Relaxed structures: Im-3m Mo(110) on P63/mmc Ti2GaC(0001)

6 cells of Mo(110) on 5 of Ti2GaC(0001), with [1-1-1] along [1-100]; the film is strained by −0.7% and −2.7% in the plane and +1.2% along its normal. The learned potential PET-MAD placed the film on the substrate, for up to three pairs of terminations. DFT then relaxed up to 6 Å on each side of the interface, with the rest of the substrate held and the rest of the film rigid, and the same atoms of each slab alone.

The interface (C10Ga10Mo36Ti20), relaxed in r2SCAN+rVV10:
76
Lattice="0 5.3077 0 -7.6609 -2.6538 0 0 0 38.4" pbc="T T F"
Ga -7.66 -0.885 6.876
Ga -4.595 -0.885 6.876
Ga -6.127 1.769 6.876
Ga -3.063 1.769 6.876
Ga -1.531 4.423 6.876
Ti -6.131 -1.769 9.002
Ti -4.598 0.885 9.002
Ti -1.534 0.885 9.002
Ti -3.066 3.539 9.002
Ti -0.002 3.539 9.002
C -6.131 -0.001 10.159
C -3.067 -0.001 10.159
C -0.002 -0.001 10.159
C -4.599 2.653 10.159
C -1.534 2.653 10.159
Ti -4.599 -0.884 11.299
Ti -6.131 1.769 11.299
Ti -3.067 1.769 11.299
Ti -0.002 1.769 11.299
Ti -1.535 4.423 11.299
Ga -6.129 -1.769 13.457
Ga -4.597 0.885 13.457
Ga -1.532 0.885 13.457
Ga -3.064 3.538 13.457
Ga 0 3.538 13.457
Ti -7.658 -0.881 15.64
Ti -6.128 1.771 15.636
Ti -1.539 4.43 15.646
Ti -4.593 -0.896 15.651
Ti -3.065 1.756 15.655
C -7.644 -2.643 16.761
C -6.144 -0.005 16.762
C -3.049 0 16.8
C -4.596 2.625 16.777
C -1.542 2.674 16.769
Ti -4.628 0.818 17.949
Ti -0.016 3.571 17.935
Ti -6.095 -1.775 17.977
Ti -1.468 0.931 17.952
Ti -3.093 3.531 17.961
Mo -4.519 -1.014 20.388
Mo -7.039 -0.251 20.36
Mo -4.488 1.665 20.432
Mo -7.056 2.424 20.37
Mo -1.886 3.285 20.402
Mo -2.006 0.613 20.461
Mo -0.653 4.207 22.647
Mo -5.773 -1.952 22.655
Mo -3.202 -0.194 22.664
Mo -5.771 0.696 22.688
Mo -0.653 1.556 22.681
Mo -3.223 2.468 22.668
Mo -4.49 -1.079 24.924
Mo -7.042 -0.198 24.909
Mo -1.934 0.687 24.909
Mo -4.492 1.574 24.909
Mo -7.043 2.458 24.93
Mo -1.933 3.34 24.915
Mo -5.765 -1.964 27.185
Mo -3.212 -0.195 27.185
Mo -5.765 0.69 27.185
Mo -0.658 1.574 27.185
Mo -3.212 2.459 27.185
Mo -0.658 4.228 27.185
Mo -4.487 -1.078 29.433
Mo -7.041 -0.194 29.433
Mo -1.934 0.691 29.433
Mo -4.487 1.575 29.433
Mo -7.041 2.46 29.433
Mo -1.934 3.345 29.433
Mo -5.765 -1.965 31.606
Mo -3.211 -0.196 31.606
Mo -5.765 0.689 31.606
Mo -0.658 1.574 31.606
Mo -3.211 2.458 31.606
Mo -0.658 4.228 31.606

The strained slab of Im-3m Mo(110) alone (Mo36), relaxed in r2SCAN+rVV10:
36
Lattice="0 5.3077 0 -7.6609 -2.6538 0 0 0 25.6" pbc="T T F"
Mo -4.503 -1.092 7.222
Mo -7.058 -0.207 7.221
Mo -1.95 0.678 7.22
Mo -4.503 1.562 7.221
Mo -7.058 2.447 7.221
Mo -1.95 3.332 7.22
Mo -5.76 -1.962 9.398
Mo -3.206 -0.193 9.399
Mo -5.76 0.692 9.398
Mo -0.652 1.578 9.399
Mo -3.206 2.46 9.399
Mo -0.653 4.231 9.399
Mo -4.485 -1.078 11.658
Mo -7.038 -0.194 11.658
Mo -1.931 0.692 11.659
Mo -4.486 1.576 11.658
Mo -7.038 2.461 11.659
Mo -1.931 3.344 11.658
Mo -5.765 -1.965 13.92
Mo -3.211 -0.196 13.92
Mo -5.765 0.689 13.92
Mo -0.658 1.573 13.92
Mo -3.211 2.458 13.92
Mo -0.658 4.227 13.92
Mo -4.487 -1.079 16.168
Mo -7.04 -0.195 16.168
Mo -1.933 0.69 16.168
Mo -4.487 1.574 16.168
Mo -7.04 2.459 16.168
Mo -1.933 3.344 16.168
Mo -5.765 -1.966 18.341
Mo -3.211 -0.197 18.341
Mo -5.765 0.688 18.341
Mo -0.657 1.573 18.341
Mo -3.211 2.457 18.341
Mo -0.657 4.226 18.341

The interface (C10Ga10Mo36Ti20), relaxed in r2SCAN+rVV10:
76
Lattice="0 5.3077 0 -7.6609 -2.6538 0 0 0 38.4" pbc="T T F"
Ti -7.66 -0.885 6.975
Ti -4.596 -0.885 6.975
Ti -6.128 1.769 6.975
Ti -3.063 1.769 6.975
Ti -1.531 4.423 6.975
C -6.126 -0.001 8.12
C -3.062 -0.001 8.12
C -7.658 2.653 8.12
C -4.594 2.653 8.12
C -1.53 2.653 8.12
Ti -6.126 -1.769 9.261
Ti -7.658 0.885 9.261
Ti -4.593 0.885 9.261
Ti -1.529 0.885 9.261
Ti -3.061 3.539 9.261
Ga -4.597 -0.885 11.423
Ga -6.129 1.769 11.423
Ga -3.064 1.769 11.423
Ga 0 1.769 11.423
Ga -1.532 4.423 11.423
Ti -6.128 -1.779 13.601
Ti -7.652 0.899 13.62
Ti -4.576 0.873 13.6
Ti -1.51 0.88 13.625
Ti -3.039 3.536 13.611
C -6.115 0.006 14.731
C -4.572 2.638 14.713
C -3.044 -0.022 14.752
C -7.65 2.645 14.787
C -1.515 2.669 14.763
Ti -7.633 -0.86 15.88
Ti -4.611 -0.919 15.854
Ti -3.037 1.739 15.874
Ti -6.07 1.775 15.898
Ti -1.532 4.427 15.961
Ga -6.359 -1.778 18.11
Ga -4.136 0.437 18.078
Ga -7.399 0.912 18.051
Ga -1.403 1.322 18.131
Ga -3.726 3.117 18.08
Mo -4.974 -1.098 20.304
Mo -7.582 -0.29 20.326
Mo -5.069 1.564 20.28
Mo -7.598 2.385 20.317
Mo -2.421 3.31 20.337
Mo -2.504 0.633 20.38
Mo -6.313 -2.007 22.558
Mo -3.755 -0.238 22.574
Mo -6.293 0.648 22.553
Mo -1.187 1.527 22.581
Mo -3.75 2.422 22.552
Mo -1.192 4.175 22.575
Mo -5.024 -1.125 24.813
Mo -7.576 -0.237 24.819
Mo -2.473 0.651 24.816
Mo -5.028 1.531 24.814
Mo -7.577 2.414 24.817
Mo -2.47 3.302 24.821
Mo -6.301 -2.008 27.079
Mo -3.748 -0.239 27.079
Mo -6.301 0.646 27.079
Mo -1.194 1.53 27.079
Mo -3.748 2.415 27.079
Mo -1.194 4.184 27.079
Mo -5.023 -1.123 29.327
Mo -7.577 -0.238 29.327
Mo -2.47 0.647 29.327
Mo -5.023 1.531 29.327
Mo -7.577 2.416 29.327
Mo -2.47 3.301 29.327
Mo -6.301 -2.009 31.5
Mo -3.747 -0.24 31.5
Mo -6.301 0.645 31.5
Mo -1.194 1.53 31.5
Mo -3.747 2.414 31.5
Mo -1.194 4.183 31.5
